Relaxed surfaces of GeSn3O4 (R3)

Miller indices refer to the conventional cell with roughly a = 7.3 Å, c = 8.7 Å. A slab's termination, or an adsorbate's site, needn't be the most stable one. Unless it was free, the lattice is the bulk crystal's, which may come from another functional.

A (2-1-13) slab (5 Ge, 20 O and 15 Sn atoms), relaxed in r2SCAN+rVV10 with the first 14 atoms held:
40
Lattice="5.1537 0 0 -0.027 11.5482 0 0 0 25.7363" pbc="T T F"
O 0.64 4.098 10.706
O 1.88 10.092 10.835
O 1.646 1.4 10.857
Sn 2.446 4.629 11.74
Sn 5.121 10.283 11.697
O 4.448 2.147 12.347
Sn 2.573 1.198 12.783
Ge 5.111 6.917 12.87
O 0.613 8.71 13.006
O 1.88 3.156 13.135
O 1.619 6.012 13.157
Sn 5.121 3.346 13.996
Sn 2.418 9.241 14.04
O 4.421 6.759 14.647
Sn 2.708 7.042 7.313
Sn 2.451 3.47 8.093
O 4.28 4.197 8.05
O 1.722 5.446 8.278
Ge 5.121 9.189 8.381
O 1.758 8.331 8.605
O 0.465 10.887 8.551
Sn 5.038 5.56 9.34
Sn 2.272 11.501 9.283
O 4.46 8.956 10.174
Ge 5.127 2.26 10.56
Sn 2.552 8.13 10.585
Sn 2.548 5.784 15.078
O 0.615 1.697 15.207
Ge 5.055 11.476 15.179
O 1.891 7.726 15.474
O 1.561 10.582 15.544
Sn 0.019 7.695 16.396
Sn 2.052 2.46 16.572
O 4.307 0.048 16.936
O 0.423 5.745 17.071
Sn 2.5 10.479 17.444
O 0.338 3.069 17.723
O 1.756 0.832 17.883
Ge 4.524 4.626 17.922
Sn 5 1.156 18.63

A (2-1-13) slab (10 Ge, 40 O and 30 Sn atoms), relaxed in r2SCAN+rVV10 with the first 32 atoms held:
80
Lattice="10.3075 0 0 -0.027 11.5482 0 0 0 26.9057" pbc="T T F"
O 4.475 4.471 11.217
O 9.628 4.471 11.217
Sn 2.6 3.522 11.653
Sn 7.754 3.522 11.653
Ge -0.015 9.241 11.74
Ge 5.138 9.241 11.74
O 0.64 11.034 11.875
O 5.793 11.034 11.875
O 1.907 5.48 12.005
O 7.061 5.48 12.005
O 1.646 8.336 12.026
O 6.799 8.336 12.026
Sn 2.473 0.017 12.909
Sn 7.626 0.017 12.909
Sn -0.005 5.671 12.866
Sn 5.148 5.671 12.866
O 4.448 9.083 13.517
O 9.601 9.083 13.517
Ge 5.138 2.305 14.04
Ge 10.292 2.305 14.04
Sn 2.573 8.134 13.953
Sn 7.727 8.134 13.953
O 0.64 4.098 14.175
O 5.793 4.098 14.175
O 1.646 1.4 14.326
O 6.799 1.4 14.326
O 1.88 10.092 14.305
O 7.034 10.092 14.305
Sn 2.446 4.629 15.209
Sn 7.599 4.629 15.209
Sn 5.121 10.283 15.166
Sn 10.275 10.283 15.166
Ge 4.912 0.293 7.147
O 6.793 0.345 7.23
O 1.841 2.181 7.202
O 1.833 10.778 7.482
Ge 1.221 0.759 7.984
O 4.867 2.091 8.012
Sn 7.103 2.492 7.967
Sn 3.229 3.436 8.018
O 9.811 0.719 8.56
Sn 7.9 10.978 8.686
O 4.597 11.138 8.964
Sn 2.739 10.192 9.263
Ge 0.08 4.731 9.395
Ge 5.256 4.859 9.599
O 1.9 0.697 9.688
O 7.174 1.119 9.703
O 1.986 3.752 9.687
O 0.617 6.405 9.683
O 5.736 6.532 9.692
O 6.755 3.854 9.757
Sn 5.181 1.028 10.458
Sn 2.392 6.944 10.487
Sn 7.581 6.977 10.514
Sn 0.092 1.195 10.699
O 4.455 2.293 15.842
O 9.607 2.289 15.835
Sn 2.612 1.207 16.234
Sn 7.763 1.205 16.233
Ge 4.851 6.895 16.223
Ge 9.993 6.897 16.229
O 0.524 8.571 16.381
O 5.683 8.572 16.383
O 1.919 3.135 16.648
O 7.075 3.135 16.647
O 1.162 5.686 16.733
O 6.324 5.685 16.735
Sn 0.04 3.598 17.34
Sn 5.197 3.594 17.347
O 3.966 6.876 17.904
O 9.119 6.881 17.917
Sn 1.469 9.453 18.114
Sn 6.617 9.455 18.119
Sn 2.29 5.8 18.655
Sn 7.444 5.802 18.661
O 1.396 7.593 19.105
O 6.547 7.594 19.107
Sn 4.511 8.041 19.646
Sn 9.672 8.048 19.653

A (10-11) slab (6 Ge, 24 O and 18 Sn atoms), relaxed in r2SCAN+rVV10 with the first 22 atoms held:
48
Lattice="7.3076 0 0 0 7.2693 0 0 0 29.7408" pbc="T T F"
O 3.654 0.93 11.608
O 0 4.565 11.608
Sn 1.816 1.795 12.167
Sn 5.47 5.43 12.167
Sn 5.401 1.885 12.294
Sn 1.748 5.52 12.294
O 4.363 2.014 14.167
O 0.709 5.649 14.167
Ge 0 0.022 14.846
Ge 3.654 3.656 14.846
Sn 3.744 0.077 14.855
Sn 0.09 3.711 14.855
O 1.995 2.969 15.506
O 5.649 6.603 15.506
O 0.949 0.047 16.507
O 4.603 3.682 16.507
O 3.654 0.968 16.762
O 0 4.603 16.762
Sn 1.816 1.833 17.32
Sn 5.47 5.468 17.32
Sn 5.401 1.924 17.447
Sn 1.748 5.558 17.447
Sn 2.7 5.468 7.978
O 4.356 2.013 9.024
O 0.928 5.532 9.087
Ge 0.133 7.241 9.602
Sn 3.929 0.191 9.715
Ge 3.608 3.479 9.711
Sn 0.044 3.69 9.698
O 5.742 6.562 10.211
O 1.96 2.87 10.277
O 0.994 0.03 11.286
O 4.571 3.677 11.271
O 4.327 1.972 19.252
O 0.709 5.832 19.305
Ge 6.975 0.157 19.767
Ge 3.716 3.649 19.949
Sn 3.629 0.011 19.959
Sn 0.136 3.826 19.954
O 2.047 3.066 20.55
O 5.531 6.544 20.637
O 0.064 1.055 21.374
O 4.636 3.52 21.587
O 3.491 0.896 21.806
O 7.307 4.324 21.898
Sn 1.694 2.062 22.38
Sn 5.318 1.707 22.536
Sn 5.635 5.273 22.453

A (10-10) slab (5 Ge, 20 O and 15 Sn atoms), relaxed in r2SCAN+rVV10 with the first 13 atoms held:
40
Lattice="7.3076 0 0 0 8.8796 0 0 0 24.6717" pbc="T T F"
O 5.649 4.909 10.385
O 4.363 7.869 10.85
Sn 5.47 2.932 11.203
Sn 1.748 2.932 11.359
O 0.949 4.909 11.613
O 3.654 5.511 12.356
Ge 3.654 8.812 12.356
Sn 0.09 8.851 12.395
O 1.995 7.869 12.494
O 0.709 1.949 12.96
Sn 1.816 5.891 13.313
Sn 5.401 5.891 13.469
O 4.603 7.869 13.723
Sn 2.043 6.635 7.349
O 0.746 8.08 7.784
O 1.99 2.22 8.214
Sn 0.063 3.265 8.16
Ge 3.572 3.103 8.319
O 3.352 8.227 8.278
O 0.772 5.129 8.771
Sn 5.188 8.774 9.077
Sn 1.684 0.257 9.226
O 4.491 1.98 9.46
O 7.285 2.649 10.185
Ge 0.003 5.927 10.277
Sn 3.761 5.894 10.32
Sn 3.717 2.843 14.468
Ge 7.244 2.909 14.464
O 0.07 8.494 14.455
O 5.623 1.909 14.6
O 4.259 4.923 14.962
Sn 1.895 0.193 15.366
Sn 5.53 8.839 15.454
O 0.823 2.013 15.882
Sn 0.491 6.098 16.298
O 3.668 2.958 16.597
Ge 3.98 4.864 16.838
O 1.48 7.746 16.794
O 2 4.839 16.924
Sn 1.794 2.835 17.595

A (11-20) slab (3 Ge, 12 O and 9 Sn atoms), relaxed in r2SCAN+rVV10 with the first 11 atoms held:
24
Lattice="5.1537 0 0 -0.0541 7.2691 0 0 0 25.1726" pbc="T T F"
Sn 2.627 1.807 10.725
Sn 2.473 5.531 10.794
O 0.667 4.383 10.973
Ge 0.012 3.69 12.631
O 1.907 6.392 12.631
Sn 0.049 0 12.721
O 4.475 5.327 13.341
O 1.673 3.677 13.58
Sn 2.5 1.897 14.448
Sn 2.6 5.442 14.379
O 0.694 0.748 14.627
Sn 2.447 1.688 7.259
O 0.717 0.738 7.401
Ge 0.037 0.061 8.943
O 1.96 2.79 8.965
Sn 0.027 3.665 9.041
O 4.465 1.739 9.647
O 1.734 0.024 9.899
Sn 5.09 3.277 16.084
O 1.924 2.793 16.291
Ge 0.168 7.142 16.376
O 1.841 0.063 17.114
O 4.532 1.532 17.057
Sn 2.59 1.675 18.034
